Relaxed structures: Fm-3m Pt(100) on P-6m2 NbN(10-11)

9 cells of Pt(100) on 6 of NbN(10-11), with [011] along [11-2-3]; the film is strained by +1.3% and −3.7% in the plane and +2.2% along its normal. The learned potential PET-MAD placed the film on the substrate, for up to three pairs of terminations. DFT then relaxed up to 6 Å on each side of the interface, with the rest of the substrate held and the rest of the film rigid, and the same atoms of each slab alone.

The interface (N42Nb42Pt54), relaxed in r2SCAN+rVV10:
138
Lattice="-2.9481 7.6866 0 -8.8442 0 0 0 0 38.4" pbc="T T F"
N -8.844 2.883 7.235
N -5.896 2.883 7.235
N -2.948 2.883 7.235
N -10.318 6.727 7.235
N -7.37 6.727 7.235
N -4.422 6.727 7.235
Nb -7.363 1.405 7.481
Nb -4.415 1.405 7.481
Nb -1.467 1.405 7.481
Nb -8.837 5.249 7.481
Nb -5.889 5.249 7.481
Nb -2.941 5.249 7.481
N -8.843 0.846 9.06
N -5.895 0.846 9.06
N -2.947 0.846 9.06
N -10.317 4.689 9.06
N -7.369 4.689 9.06
N -4.421 4.689 9.06
Nb -8.842 3.038 9.357
Nb -5.894 3.038 9.357
Nb -2.946 3.038 9.357
Nb -10.316 6.881 9.357
Nb -7.368 6.881 9.357
Nb -4.42 6.881 9.357
N -7.37 2.537 10.972
N -4.422 2.537 10.972
N -1.474 2.537 10.972
N -8.844 6.381 10.972
N -5.896 6.381 10.972
N -2.948 6.381 10.972
Nb -8.843 0.903 11.285
Nb -5.895 0.903 11.285
Nb -2.947 0.903 11.285
Nb -10.317 4.747 11.285
Nb -7.369 4.747 11.285
Nb -4.421 4.747 11.285
N -7.37 0.394 12.875
N -4.422 0.394 12.875
N -1.474 0.394 12.875
N -8.844 4.238 12.875
N -5.896 4.238 12.875
N -2.948 4.238 12.875
Nb -7.37 2.599 13.193
Nb -4.422 2.599 13.193
Nb -1.474 2.599 13.193
Nb -8.844 6.442 13.193
Nb -5.896 6.442 13.193
Nb -2.948 6.442 13.193
N -8.845 2.097 14.778
N -5.897 2.096 14.781
N -2.948 2.097 14.778
N -10.318 5.94 14.78
N -7.37 5.941 14.776
N -4.422 5.939 14.78
Nb -7.372 0.455 15.104
Nb -4.426 0.457 15.102
Nb -1.476 0.454 15.099
Nb -8.847 4.299 15.099
Nb -5.897 4.298 15.101
Nb -2.951 4.298 15.104
N -7.372 3.819 16.681
N -4.426 3.809 16.707
N -1.476 3.816 16.7
N -8.849 7.657 16.712
N -5.897 7.663 16.685
N -2.951 7.656 16.691
Nb -8.853 2.158 17.016
Nb -5.904 2.158 17.023
Nb -2.951 2.161 17.014
Nb -10.322 6.004 17.017
Nb -7.376 6.006 17.011
Nb -4.433 5.998 17.021
N -1.473 1.679 18.442
N -5.899 5.54 18.445
N -7.377 1.696 18.456
N -4.429 1.672 18.467
N -8.845 5.518 18.451
N -2.957 5.523 18.465
Nb -5.911 0.009 19.022
Nb -2.957 0.036 18.96
Nb -0.009 0.008 18.975
Nb -4.426 3.834 19.014
Nb -10.328 3.876 18.991
Nb -7.385 3.879 18.952
Pt -5.132 1.74 21.119
Pt -2.546 2.626 21.121
Pt -9.737 6.019 21.102
Pt -7.135 6.88 21.14
Pt -1.548 0.02 21.185
Pt -7.755 0.875 21.205
Pt -8.768 3.449 21.163
Pt -6.122 4.274 21.202
Pt -3.503 5.163 21.173
Pt -5.938 0.047 23.207
Pt -3.332 0.904 23.2
Pt -0.724 1.752 23.209
Pt -6.933 2.596 23.227
Pt -4.3 3.459 23.216
Pt -1.689 4.32 23.207
Pt -7.925 5.173 23.198
Pt -5.308 6.014 23.218
Pt -2.662 6.874 23.225
Pt -1.517 0.042 25.214
Pt -7.731 0.9 25.221
Pt -5.106 1.752 25.213
Pt -2.496 2.599 25.217
Pt -8.725 3.456 25.212
Pt -6.098 4.312 25.218
Pt -3.47 5.172 25.215
Pt -9.695 6.02 25.214
Pt -7.084 6.868 25.214
Pt -5.927 0.04 27.197
Pt -3.307 0.894 27.197
Pt -0.686 1.748 27.197
Pt -6.91 2.602 27.197
Pt -4.29 3.456 27.197
Pt -1.669 4.31 27.197
Pt -7.893 5.164 27.197
Pt -5.272 6.018 27.197
Pt -2.652 6.872 27.197
Pt -1.506 0.041 29.199
Pt -7.73 0.895 29.199
Pt -5.109 1.749 29.199
Pt -2.489 2.603 29.199
Pt -8.712 3.457 29.199
Pt -6.092 4.311 29.199
Pt -3.471 5.165 29.199
Pt -9.695 6.019 29.199
Pt -7.075 6.873 29.199
Pt -5.93 0.044 31.153
Pt -3.31 0.898 31.153
Pt -0.689 1.752 31.153
Pt -6.913 2.606 31.153
Pt -4.292 3.46 31.153
Pt -1.672 4.314 31.153
Pt -7.895 5.168 31.153
Pt -5.275 6.022 31.153
Pt -2.655 6.876 31.153

The strained slab of Fm-3m Pt(100) alone (Pt54), relaxed in r2SCAN+rVV10:
54
Lattice="-2.9481 7.6866 0 -8.8442 0 0 0 0 23.04" pbc="T T F"
Pt -1.502 0.039 6.588
Pt -7.725 0.891 6.589
Pt -5.105 1.747 6.588
Pt -2.485 2.601 6.588
Pt -8.709 3.453 6.589
Pt -6.088 4.309 6.588
Pt -3.467 5.163 6.588
Pt -9.691 6.016 6.589
Pt -7.07 6.871 6.588
Pt -5.92 0.037 8.544
Pt -3.3 0.891 8.543
Pt -0.679 1.745 8.544
Pt -6.903 2.599 8.544
Pt -4.283 3.454 8.544
Pt -1.662 4.307 8.544
Pt -7.885 5.161 8.543
Pt -5.265 6.016 8.543
Pt -2.644 6.869 8.544
Pt -1.489 0.032 10.531
Pt -7.713 0.886 10.531
Pt -5.093 1.741 10.53
Pt -2.472 2.595 10.531
Pt -8.696 3.448 10.531
Pt -6.075 4.303 10.53
Pt -3.455 5.157 10.53
Pt -9.678 6.011 10.53
Pt -7.058 6.865 10.53
Pt -5.904 0.029 12.518
Pt -3.284 0.883 12.518
Pt -9.507 1.737 12.518
Pt -6.887 2.591 12.518
Pt -4.266 3.445 12.518
Pt -10.49 4.3 12.518
Pt -7.87 5.153 12.518
Pt -5.249 6.008 12.518
Pt -11.473 6.862 12.518
Pt -1.483 0.03 14.52
Pt -7.706 0.884 14.52
Pt -5.086 1.738 14.52
Pt -2.466 2.592 14.52
Pt -8.689 3.446 14.52
Pt -6.069 4.3 14.52
Pt -3.448 5.155 14.52
Pt -9.672 6.009 14.52
Pt -7.051 6.863 14.52
Pt -5.907 0.033 16.474
Pt -3.287 0.887 16.474
Pt -9.51 1.741 16.474
Pt -6.89 2.595 16.474
Pt -4.269 3.449 16.474
Pt -10.493 4.304 16.474
Pt -7.872 5.158 16.474
Pt -5.252 6.012 16.474
Pt -11.476 6.866 16.474
